Relaxed structures from a DFT study of interstitial He at the intrinsic stacking fault on (111) in ZnSe (F-43m)

They can include metastable forms and reference structures, such as a clean host or a free molecule. Learned potentials proposed many of the starting structures, and made any amorphous part.

A guest at one site (HeSe96Zn96), relaxed in r2SCAN:
193
Lattice="12.0207 -6.9402 0 0 13.8803 0 0 0 26.1967" pbc="T T T"
Se 6.009 -3.47 2.439
Se 10.017 -3.471 2.441
Se 0 -0.001 2.441
Se 4.006 -0.001 2.441
Se 8.014 0 2.441
Se 2.003 3.468 2.439
Se 6.01 3.469 2.441
Se 10.018 3.47 2.439
Se 0 6.939 2.441
Se 4.006 6.939 2.441
Se 8.014 6.94 2.441
Se 2.003 10.41 2.441
Zn 8.012 -4.626 3.255
Zn 2.003 -1.157 3.262
Zn 6.01 -1.157 3.258
Zn 10.017 -1.157 3.258
Zn 0 2.312 3.258
Zn 4.007 2.312 3.258
Zn 8.015 2.314 3.255
Zn 2.003 5.781 3.255
Zn 6.01 5.783 3.258
Zn 10.018 5.783 3.258
Zn 0 9.253 3.258
Zn 4.006 9.253 3.258
Se 8.008 -4.624 5.709
Se 2.003 -1.157 5.715
Se 6.009 -1.157 5.711
Se 10.017 -1.157 5.712
Se 0 2.312 5.711
Se 4.006 2.312 5.711
Se 8.019 2.316 5.709
Se 2.003 5.777 5.709
Se 6.01 5.783 5.712
Se 10.018 5.783 5.711
Se 0.001 9.254 5.711
Se 4.006 9.254 5.711
Zn 10.013 -5.781 6.517
Zn 4.007 -2.314 6.536
Zn 8.013 -2.312 6.53
Zn 12.019 -2.316 6.53
Zn 2.003 1.156 6.536
Zn 6.015 1.159 6.517
Zn 10.02 1.156 6.53
Zn 4.008 4.624 6.53
Zn 8.014 4.629 6.53
Zn 2.003 8.091 6.517
Zn 6.008 8.096 6.53
Zn 0 11.566 6.536
Se 9.992 -5.77 8.972
Se 4.006 -2.314 8.987
Se 8.01 -2.31 8.983
Se 12.018 -2.319 8.983
Se 2.003 1.156 8.987
Se 6.035 1.171 8.972
Se 10.022 1.157 8.983
Se 4.009 4.621 8.983
Se 8.017 4.63 8.983
Se 2.003 8.067 8.972
Se 6.005 8.097 8.983
Se 0 11.567 8.987
Zn 11.978 -6.916 9.795
Zn 6.007 -3.469 9.806
Zn 10.011 -3.462 9.811
Zn 4.05 0.024 9.795
Zn 8.024 0 9.811
Zn 12.016 -0.01 9.811
Zn 2.003 3.466 9.806
Zn 6.016 3.478 9.811
Zn 10.02 3.471 9.806
Zn 4.011 6.93 9.811
Zn 8.004 6.94 9.811
Zn 2.003 10.36 9.795
He 2.003 -1.157 10.858
Se 11.986 -6.921 12.274
Se 6.009 -3.47 12.266
Se 10.01 -3.466 12.269
Se 4.041 0.019 12.274
Se 8.021 0.003 12.268
Se 2.003 3.468 12.265
Se 6.017 3.474 12.269
Se 10.018 3.47 12.266
Se -0.001 6.932 12.268
Se 4.007 6.932 12.268
Se 8.007 6.943 12.269
Se 2.003 10.37 12.274
Zn 9.996 -5.772 13.109
Zn 4.002 -2.311 13.081
Zn 8.009 -2.309 13.094
Zn 12.019 -2.32 13.094
Zn 2.003 1.15 13.081
Zn 6.031 1.168 13.109
Zn 10.023 1.158 13.094
Zn 4.008 4.62 13.094
Zn 8.018 4.631 13.094
Zn 2.003 8.072 13.108
Zn 6.004 8.098 13.094
Zn 0.005 11.569 13.081
Se 4.005 -2.313 15.544
Se 2.003 1.154 15.544
Se 0.002 11.567 15.544
Se 10.012 -5.781 15.562
Se 8.012 -2.312 15.552
Se 12.019 -2.317 15.552
Se 6.016 1.159 15.562
Se 10.02 1.157 15.552
Se 4.008 4.623 15.552
Se 8.016 4.628 15.552
Se 2.003 8.09 15.562
Se 6.007 8.097 15.552
Zn 6.007 -3.469 16.369
Zn 10.014 -3.467 16.375
Zn 0 -0.001 16.367
Zn 4.006 -0.001 16.366
Zn 8.018 0 16.375
Zn 12.019 -0.005 16.375
Zn 2.003 3.466 16.369
Zn 6.013 3.473 16.375
Zn 10.021 3.472 16.369
Zn 4.008 6.935 16.375
Zn 8.009 6.94 16.375
Zn 2.003 10.41 16.367
Se 6.009 -3.47 18.822
Se 10.016 -3.469 18.827
Se 0 -0.001 18.821
Se 4.006 -0.001 18.821
Se 8.015 0 18.827
Se 2.003 3.468 18.822
Se 6.011 3.471 18.827
Se 10.018 3.47 18.822
Se -0.001 6.938 18.827
Se 4.007 6.938 18.827
Se 8.012 6.94 18.827
Se 2.003 10.41 18.821
Zn 8.012 -4.626 19.642
Zn 2.003 -1.157 19.639
Zn 6.009 -1.157 19.64
Zn 10.017 -1.157 19.646
Zn 0 2.312 19.64
Zn 4.007 2.312 19.64
Zn 8.015 2.314 19.642
Zn 2.003 5.781 19.642
Zn 6.01 5.783 19.646
Zn 10.018 5.783 19.64
Zn 0.001 9.253 19.64
Zn 4.006 9.253 19.64
Se 8.013 -4.627 22.096
Se 2.003 -1.157 22.093
Se 6.01 -1.157 22.094
Se 10.017 -1.157 22.099
Se 0 2.312 22.094
Se 4.007 2.312 22.094
Se 8.014 2.313 22.096
Se 2.003 5.782 22.096
Se 6.01 5.783 22.099
Se 10.017 5.783 22.094
Se 0 9.253 22.094
Se 4.006 9.253 22.094
Zn 10.017 -5.784 22.912
Zn 4.006 -2.314 22.911
Zn 8.013 -2.314 22.913
Zn 2.003 1.156 22.911
Zn 6.01 1.156 22.912
Zn 10.018 1.157 22.913
Zn 0 4.625 22.913
Zn 4.006 4.625 22.913
Zn 8.015 4.626 22.913
Zn 2.003 8.096 22.912
Zn 6.01 8.097 22.913
Zn 0 11.567 22.911
Se 10.017 -5.784 25.366
Se 4.006 -2.314 25.365
Se 8.013 -2.314 25.367
Se 2.003 1.155 25.365
Se 6.01 1.156 25.366
Se 10.017 1.156 25.367
Se 0 4.626 25.367
Se 4.007 4.626 25.367
Se 8.014 4.626 25.367
Se 2.003 8.096 25.366
Se 6.01 8.096 25.367
Se 0 11.567 25.365
Zn 6.009 -3.47 26.182
Zn 10.017 -3.471 26.184
Zn 0 -0.001 26.183
Zn 4.006 -0.001 26.183
Zn 8.014 0 26.184
Zn 2.003 3.469 26.182
Zn 6.01 3.469 26.184
Zn 10.018 3.47 26.182
Zn 0 6.94 26.184
Zn 4.007 6.94 26.184
Zn 8.014 6.94 26.184
Zn 2.003 10.41 26.183

A guest at one site (HeSe96Zn96), relaxed in r2SCAN:
193
Lattice="12.0207 -6.9402 0 0 13.8803 0 0 0 26.1967" pbc="T T T"
Se 6.009 -3.469 2.442
Se 10.016 -3.47 2.442
Se 4.005 0 2.443
Se 8.013 0 2.444
Se 2.002 3.47 2.443
Se 6.009 3.47 2.443
Se 10.015 3.47 2.442
Se -0.001 6.94 2.441
Se 4.005 6.942 2.444
Se 8.012 6.94 2.442
Se 12.018 6.94 2.444
Se 2.002 10.411 2.441
Zn 8.012 -4.626 3.258
Zn 12.019 -4.627 3.26
Zn 2.002 -1.156 3.26
Zn 6.009 -1.156 3.26
Zn 10.017 -1.157 3.259
Zn 4.005 2.314 3.26
Zn 8.012 2.314 3.26
Zn 12.019 2.314 3.258
Zn 2.002 5.784 3.259
Zn 6.008 5.784 3.26
Zn 10.014 5.783 3.259
Zn 4.005 9.255 3.259
Se 8.012 -4.626 5.711
Se 12.019 -4.627 5.713
Se 2.002 -1.156 5.713
Se 6.009 -1.156 5.713
Se 10.016 -1.157 5.712
Se 4.005 2.314 5.713
Se 8.012 2.314 5.713
Se 12.019 2.314 5.711
Se 2.002 5.783 5.713
Se 6.008 5.783 5.713
Se 10.015 5.783 5.712
Se 4.005 9.255 5.712
Zn 10.015 -5.783 6.528
Zn 4.005 -2.313 6.53
Zn 8.012 -2.313 6.528
Zn 2.002 1.157 6.531
Zn 6.008 1.157 6.531
Zn 10.016 1.157 6.528
Zn -0.001 4.627 6.53
Zn 4.005 4.627 6.53
Zn 8.012 4.627 6.53
Zn 12.019 4.627 6.528
Zn 2.002 8.097 6.527
Zn 6.009 8.097 6.528
Se 10.016 -5.783 8.98
Se 4.005 -2.313 8.983
Se 8.012 -2.313 8.98
Se 12.019 -2.313 8.983
Se 2.002 1.157 8.984
Se 6.008 1.157 8.984
Se 10.016 1.157 8.98
Se 4.005 4.627 8.983
Se 8.012 4.627 8.983
Se 12.019 4.627 8.98
Se 2.002 8.097 8.98
Se 6.009 8.097 8.98
Zn 6.01 -3.47 9.803
Zn 10.015 -3.47 9.803
Zn 4.005 0 9.807
Zn 8.013 0 9.803
Zn 12.019 0.001 9.803
Zn 2.002 3.471 9.808
Zn 6.009 3.471 9.807
Zn 10.017 3.47 9.803
Zn 4.005 6.941 9.802
Zn 8.012 6.941 9.803
Zn 12.019 6.94 9.802
Zn 2.001 10.41 9.803
Se 6.011 -3.47 12.261
Se 10.013 -3.471 12.261
Se 4.006 0.002 12.266
Se 8.016 -0.002 12.26
Se 12.019 0.003 12.261
Se 2.003 3.47 12.266
Se 6.009 3.47 12.266
Se 10.018 3.469 12.261
Se 4.005 6.944 12.26
Se 8.012 6.943 12.262
Se 12.016 6.939 12.26
Se 2 10.41 12.261
Zn 10.016 -5.783 13.09
Zn 8.012 -2.313 13.089
Zn 12.017 -2.313 13.076
Zn 1.996 1.154 13.089
Zn 6.016 1.154 13.092
Zn 10.016 1.157 13.089
Zn 4.006 4.634 13.09
Zn 8.015 4.628 13.078
Zn 12.019 4.627 13.089
Zn 2.002 8.098 13.088
Zn 6.008 8.097 13.089
Zn 4.005 11.566 13.077
Se 10.018 -5.78 15.548
Se 8.009 -2.313 15.548
Se 11.992 -2.298 15.537
Se 1.995 1.153 15.541
Se 6.017 1.153 15.544
Se 10.015 1.16 15.548
Se 4.005 4.636 15.542
Se 8.04 4.643 15.538
Se 2 8.094 15.547
Se 6.011 8.095 15.548
Se 4.006 11.536 15.538
Se 0.002 11.567 15.548
Zn 10.005 -3.471 16.373
Zn 4.004 -0.052 16.351
Zn 0 0 16.368
Zn 8.013 0.001 16.369
Zn 12.016 0.01 16.373
Zn 1.956 3.496 16.351
Zn 6.054 3.498 16.35
Zn 10.026 3.468 16.373
Zn 4.006 6.941 16.368
Zn 8.016 6.951 16.373
Zn 1.995 10.402 16.372
Zn 6.016 10.403 16.374
He 4.006 2.314 17.189
Se 10.013 -3.469 18.824
Se 0.001 0.001 18.823
Se 4.006 -0.01 18.83
Se 8.01 0.002 18.823
Se 12.016 0.003 18.824
Se 1.993 3.476 18.83
Se 6.017 3.475 18.83
Se 10.018 3.472 18.824
Se 4.006 6.938 18.823
Se 8.014 6.943 18.824
Se 2.002 10.408 18.824
Se 6.009 10.408 18.825
Zn 8.012 -4.626 19.643
Zn 12.018 -4.623 19.642
Zn 6.008 -1.159 19.644
Zn 10.012 -1.154 19.64
Zn 8.013 2.318 19.644
Zn 12.019 2.314 19.643
Zn 1.998 5.786 19.642
Zn 6.013 5.783 19.644
Zn 10.019 5.786 19.64
Zn 4.005 9.25 19.64
Zn 2.004 12.721 19.643
Zn 4.005 2.313 19.697
Se 8.012 -4.626 22.097
Se 12.017 -4.628 22.097
Se 6.01 -1.158 22.098
Se 10.017 -1.157 22.095
Se 4.005 2.314 22.13
Se 8.014 2.313 22.099
Se 12.019 2.314 22.097
Se 2.002 5.786 22.097
Se 6.009 5.787 22.098
Se 10.014 5.783 22.095
Se 4.005 9.255 22.095
Se 2 12.722 22.098
Zn 4.005 -2.312 22.914
Zn 8.014 -2.313 22.915
Zn 1.992 1.151 22.922
Zn 6.017 1.152 22.922
Zn 10.017 1.156 22.915
Zn -0.001 4.626 22.913
Zn 4.006 4.638 22.922
Zn 8.011 4.627 22.914
Zn 12.017 4.627 22.915
Zn 2.003 8.099 22.914
Zn 6.008 8.1 22.915
Zn 10.015 8.096 22.914
Se 4.005 -2.313 25.368
Se 8.013 -2.313 25.368
Se 12.019 -2.313 25.367
Se 2 1.156 25.374
Se 6.011 1.156 25.374
Se 10.016 1.156 25.368
Se 4.005 4.629 25.374
Se 8.012 4.627 25.368
Se 12.018 4.626 25.368
Se 2.002 8.098 25.368
Se 6.009 8.098 25.368
Se 10.015 8.096 25.368
Zn 6.009 -3.469 26.185
Zn 10.017 -3.47 26.185
Zn 4.005 -0.001 26.187
Zn 8.014 -0.001 26.188
Zn 2.001 3.471 26.186
Zn 6.009 3.471 26.187
Zn 10.015 3.469 26.185
Zn 0 6.94 26.184
Zn 4.005 6.943 26.188
Zn 8.011 6.94 26.185
Zn 12.017 6.939 26.188
Zn 2.002 10.411 26.185

A guest at one site (HeSe96Zn96), relaxed in r2SCAN:
193
Lattice="12.0207 -6.9402 0 0 13.8803 0 0 0 26.1967" pbc="T T T"
Se 6.01 -3.47 2.441
Se 10.017 -3.47 2.441
Se 0.001 0.001 2.44
Se 4.006 0.001 2.441
Se 8.012 0.001 2.44
Se 2.004 3.47 2.441
Se 6.009 3.47 2.441
Se 10.017 3.47 2.441
Se -0.001 6.94 2.441
Se 4.006 6.938 2.44
Se 8.013 6.94 2.441
Se 2.003 10.41 2.441
Zn 8.013 -4.627 3.258
Zn 2.003 -1.156 3.258
Zn 6.009 -1.156 3.258
Zn 10.015 -1.156 3.256
Zn 0 2.314 3.258
Zn 4.006 2.313 3.262
Zn 8.013 2.314 3.258
Zn 2.003 5.783 3.258
Zn 6.01 5.783 3.258
Zn 10.019 5.784 3.256
Zn -0.001 9.253 3.258
Zn 4.006 9.251 3.256
Se 8.013 -4.627 5.712
Se 2.004 -1.156 5.712
Se 6.009 -1.156 5.712
Se 10.011 -1.154 5.71
Se 0.001 2.313 5.712
Se 4.006 2.313 5.716
Se 8.012 2.313 5.712
Se 2.003 5.782 5.712
Se 6.009 5.782 5.712
Se 10.022 5.786 5.71
Se 4.006 9.247 5.709
Se -0.001 9.253 5.712
Zn 10.017 -5.781 6.53
Zn 8.011 -2.314 6.53
Zn 12.016 -2.311 6.518
Zn 2.003 1.157 6.537
Zn 6.01 1.157 6.536
Zn 10.016 1.159 6.53
Zn 4.006 4.627 6.537
Zn 8.018 4.629 6.518
Zn 2.001 8.095 6.53
Zn 6.012 8.095 6.53
Zn 0.002 11.566 6.53
Zn 4.006 11.562 6.518
Se 10.02 -5.779 8.984
Se 8.008 -2.313 8.984
Se 11.995 -2.299 8.972
Se 2.003 1.157 8.988
Se 6.01 1.157 8.987
Se 10.014 1.161 8.984
Se 4.006 4.626 8.987
Se 8.038 4.641 8.972
Se 2.001 8.092 8.984
Se 6.012 8.092 8.984
Se 4.006 11.538 8.972
Se 0.005 11.568 8.984
Zn 10.007 -3.469 9.811
Zn 0.002 0.002 9.806
Zn 4.007 -0.05 9.795
Zn 8.01 0.002 9.806
Zn 12.014 0.008 9.811
Zn 1.96 3.495 9.795
Zn 6.053 3.495 9.796
Zn 10.027 3.471 9.811
Zn 4.006 6.937 9.806
Zn 8.019 6.948 9.811
Zn 1.999 10.401 9.811
Zn 6.014 10.401 9.811
He 4.007 2.313 10.858
Se 10.01 -3.467 12.269
Se 0 0 12.266
Se 4.006 -0.04 12.275
Se 8.012 0 12.266
Se 12.014 0.004 12.269
Se 1.968 3.49 12.275
Se 6.044 3.49 12.275
Se 10.024 3.474 12.269
Se 4.006 6.939 12.266
Se 8.02 6.945 12.269
Se 2.002 10.402 12.269
Se 6.01 10.402 12.269
Zn 10.021 -5.779 13.095
Zn 8.007 -2.312 13.095
Zn 12 -2.302 13.109
Zn 2.008 1.159 13.082
Zn 6.005 1.16 13.081
Zn 10.012 1.161 13.095
Zn 4.006 4.621 13.081
Zn 8.034 4.639 13.109
Zn 2.001 8.09 13.095
Zn 6.012 8.091 13.095
Zn 4.006 11.543 13.109
Zn 0.006 11.568 13.095
Se 2.005 1.158 15.544
Se 6.008 1.158 15.544
Se 4.006 4.625 15.544
Se 10.019 -5.781 15.553
Se 8.01 -2.313 15.553
Se 12.015 -2.31 15.563
Se 10.015 1.159 15.553
Se 8.019 4.63 15.563
Se 2.002 8.094 15.553
Se 6.011 8.094 15.553
Se 0.002 11.567 15.553
Se 4.006 11.561 15.563
Zn 10.012 -3.469 16.376
Zn 0.003 0.002 16.369
Zn 4.007 0.001 16.367
Zn 8.01 0.002 16.369
Zn 12.017 0.003 16.376
Zn 2.004 3.47 16.367
Zn 6.009 3.47 16.367
Zn 10.021 3.471 16.376
Zn 4.006 6.936 16.369
Zn 8.016 6.944 16.376
Zn 2.001 10.406 16.376
Zn 6.011 10.406 16.376
Se 10.015 -3.47 18.828
Se 0.001 0.001 18.823
Se 4.006 0 18.821
Se 8.012 0.001 18.823
Se 12.019 0.001 18.828
Se 2.003 3.47 18.821
Se 6.01 3.47 18.821
Se 10.018 3.47 18.828
Se 4.006 6.939 18.823
Se 8.014 6.941 18.828
Se 2.002 10.409 18.828
Se 6.01 10.409 18.828
Zn 8.013 -4.627 19.647
Zn 2.004 -1.156 19.641
Zn 6.009 -1.156 19.641
Zn 10.015 -1.156 19.642
Zn 0 2.314 19.641
Zn 4.006 2.313 19.639
Zn 8.012 2.314 19.641
Zn 2.003 5.782 19.641
Zn 6.01 5.782 19.641
Zn 10.018 5.784 19.642
Zn -0.001 9.253 19.647
Zn 4.006 9.251 19.642
Se 8.013 -4.627 22.099
Se 2.003 -1.157 22.095
Se 6.009 -1.157 22.095
Se 10.016 -1.156 22.096
Se 0 2.314 22.095
Se 4.006 2.313 22.093
Se 8.013 2.313 22.095
Se 2.003 5.783 22.095
Se 6.01 5.783 22.095
Se 10.017 5.784 22.096
Se -0.001 9.253 22.099
Se 4.006 9.253 22.096
Zn 10.018 -5.783 22.914
Zn 4.006 -2.314 22.913
Zn 8.013 -2.313 22.914
Zn 2.003 1.157 22.912
Zn 6.009 1.157 22.912
Zn 10.016 1.157 22.914
Zn -0.001 4.627 22.913
Zn 4.006 4.626 22.912
Zn 8.013 4.627 22.913
Zn 2.003 8.096 22.914
Zn 6.009 8.096 22.914
Zn 0 11.568 22.914
Se 10.017 -5.783 25.367
Se 4.006 -2.313 25.367
Se 8.013 -2.313 25.367
Se 2.003 1.157 25.366
Se 6.009 1.157 25.366
Se 10.016 1.157 25.367
Se -0.001 4.627 25.367
Se 4.006 4.626 25.366
Se 8.013 4.627 25.367
Se 2.003 8.096 25.367
Se 6.01 8.096 25.367
Se 0 11.567 25.367
Zn 6.01 -3.47 26.184
Zn 10.017 -3.47 26.184
Zn 0 0 26.183
Zn 4.006 0 26.184
Zn 8.012 0 26.183
Zn 2.003 3.47 26.184
Zn 6.01 3.47 26.184
Zn 10.017 3.47 26.184
Zn -0.001 6.94 26.184
Zn 4.006 6.939 26.183
Zn 8.013 6.94 26.184
Zn 2.003 10.41 26.184

A guest at one site (HeSe96Zn96), relaxed in r2SCAN:
193
Lattice="12.0207 -6.9402 0 0 13.8803 0 0 0 26.1967" pbc="T T T"
Se 6.012 -3.472 2.442
Se 10.02 -3.473 2.441
Se 0.002 -0.001 2.441
Se 4.008 -0.001 2.44
Se 8.016 -0.002 2.442
Se 2.005 3.468 2.441
Se 6.012 3.468 2.441
Se 10.019 3.468 2.441
Se 0.002 6.937 2.44
Se 4.009 6.938 2.441
Se 8.017 6.939 2.44
Se 2.005 10.408 2.441
Zn 8.016 -4.628 3.258
Zn 2.005 -1.158 3.259
Zn 6.011 -1.158 3.257
Zn 10.019 -1.159 3.259
Zn 0.002 2.311 3.263
Zn 4.008 2.312 3.259
Zn 8.016 2.311 3.258
Zn 2.005 5.781 3.258
Zn 6.014 5.783 3.256
Zn 10.02 5.782 3.258
Zn 0.002 9.25 3.256
Zn 4.009 9.252 3.258
Se 8.018 -4.629 5.712
Se 2.005 -1.157 5.713
Se 6.008 -1.156 5.71
Se 10.021 -1.16 5.712
Se 0.003 2.312 5.716
Se 4.008 2.312 5.713
Se 8.016 2.312 5.712
Se 2.006 5.781 5.712
Se 6.018 5.785 5.709
Se 10.021 5.782 5.712
Se 0.003 9.246 5.709
Se 4.009 9.252 5.712
Zn 10.02 -5.786 6.537
Zn 8.013 -2.313 6.519
Zn 2.006 1.155 6.538
Zn 6.012 1.157 6.531
Zn 10.018 1.153 6.53
Zn 0.003 4.625 6.537
Zn 4.014 4.628 6.518
Zn 8.019 4.624 6.53
Zn 2.008 8.093 6.53
Zn 6.014 8.098 6.53
Zn 0.003 11.56 6.518
Zn 4.007 11.565 6.531
Se 10.024 -5.787 8.988
Se 7.996 -2.303 8.973
Se 10.022 1.148 8.984
Se 2.01 1.153 8.988
Se 6.014 1.157 8.984
Se 0.007 4.623 8.988
Se 4.039 4.637 8.972
Se 8.026 4.624 8.984
Se 2.012 8.088 8.984
Se 6.02 8.097 8.984
Se 0.007 11.534 8.972
Se 4.009 11.564 8.984
Zn 9.982 -3.45 9.796
Zn 4.011 -0.002 9.807
Zn 8.015 0.004 9.811
Zn 2.054 3.491 9.795
Zn 6.027 3.467 9.811
Zn 10.02 3.457 9.811
Zn 0.007 6.933 9.806
Zn 4.019 6.945 9.811
Zn 8.023 6.938 9.806
Zn 2.015 10.397 9.811
Zn 6.008 10.407 9.811
Zn 0.007 13.827 9.795
He 0.006 2.31 10.859
Se 6.011 -3.471 12.269
Se 9.99 -3.455 12.276
Se 4.013 -0.004 12.267
Se 8.015 0 12.269
Se 2.045 3.486 12.275
Se 6.025 3.469 12.269
Se 10.024 3.458 12.269
Se 0.007 6.935 12.266
Se 4.021 6.94 12.269
Se 8.022 6.936 12.266
Se 2.012 10.398 12.269
Se 0.007 13.837 12.275
Zn 10.029 -5.785 13.082
Zn 8 -2.306 13.11
Zn 10.023 1.146 13.095
Zn 2.005 1.155 13.081
Zn 6.013 1.157 13.095
Zn 0.007 4.617 13.082
Zn 4.035 4.634 13.109
Zn 8.027 4.624 13.094
Zn 2.013 8.086 13.094
Zn 6.022 8.097 13.094
Zn 0.008 11.539 13.109
Zn 4.008 11.564 13.095
Se 10.024 -5.787 15.545
Se 2.007 1.154 15.544
Se 0.005 4.621 15.545
Se 8.014 -2.314 15.563
Se 6.014 1.155 15.553
Se 10.022 1.15 15.553
Se 4.018 4.626 15.563
Se 8.022 4.623 15.553
Se 2.01 8.09 15.553
Se 6.017 8.095 15.553
Se 0.006 11.557 15.562
Se 4.009 11.564 15.553
Zn 10.023 -3.474 16.367
Zn 0.005 -0.003 16.367
Zn 4.008 -0.002 16.369
Zn 8.016 0 16.376
Zn 2.008 3.466 16.367
Zn 6.02 3.467 16.376
Zn 10.021 3.462 16.376
Zn 0.005 6.932 16.37
Zn 4.015 6.94 16.376
Zn 8.022 6.938 16.369
Zn 2.01 10.402 16.376
Zn 6.011 10.407 16.376
Se 10.022 -3.474 18.822
Se 0.005 -0.004 18.821
Se 4.01 -0.003 18.823
Se 8.018 -0.003 18.828
Se 2.008 3.466 18.822
Se 6.017 3.466 18.828
Se 10.021 3.465 18.828
Se 0.005 6.935 18.823
Se 4.012 6.937 18.828
Se 8.02 6.937 18.823
Se 2.009 10.405 18.828
Se 6.014 10.406 18.828
Zn 8.019 -4.63 19.641
Zn 6.013 -1.16 19.643
Zn 10.022 -1.162 19.641
Zn 0.005 2.309 19.639
Zn 4.011 2.31 19.641
Zn 8.019 2.309 19.647
Zn 2.008 5.779 19.641
Zn 6.017 5.78 19.643
Zn 10.023 5.78 19.641
Zn 0.005 9.248 19.643
Zn 4.012 9.249 19.647
Zn 2.007 12.72 19.641
Se 8.018 -4.63 22.095
Se 6.013 -1.16 22.096
Se 10.021 -1.161 22.095
Se 0.004 2.309 22.093
Se 4.01 2.31 22.095
Se 8.018 2.31 22.099
Se 2.007 5.779 22.095
Se 6.015 5.78 22.096
Se 10.021 5.78 22.095
Se 0.004 9.249 22.096
Se 4.011 9.25 22.099
Se 2.007 12.72 22.095
Zn 10.022 -5.787 22.912
Zn 4.01 -2.316 22.914
Zn 8.017 -2.317 22.913
Zn 2.007 1.153 22.912
Zn 6.013 1.153 22.914
Zn 10.021 1.152 22.914
Zn 0.004 4.622 22.912
Zn 4.011 4.623 22.913
Zn 8.018 4.624 22.914
Zn 2.007 8.092 22.914
Zn 6.015 8.093 22.914
Zn 0.004 11.563 22.913
Se 10.021 -5.786 25.366
Se 4.009 -2.316 25.368
Se 8.017 -2.316 25.367
Se 2.006 1.154 25.366
Se 6.013 1.154 25.368
Se 10.02 1.153 25.367
Se 0.003 4.623 25.366
Se 4.009 4.624 25.367
Se 8.017 4.624 25.367
Se 2.006 8.094 25.367
Se 6.013 8.094 25.367
Se 0.003 11.564 25.367
Zn 6.013 -3.473 26.184
Zn 10.02 -3.473 26.184
Zn 0.003 -0.003 26.184
Zn 4.009 -0.003 26.184
Zn 8.016 -0.003 26.185
Zn 2.006 3.467 26.184
Zn 6.013 3.467 26.184
Zn 10.02 3.467 26.184
Zn 0.003 6.936 26.183
Zn 4.01 6.937 26.184
Zn 8.017 6.938 26.183
Zn 2.006 10.407 26.184
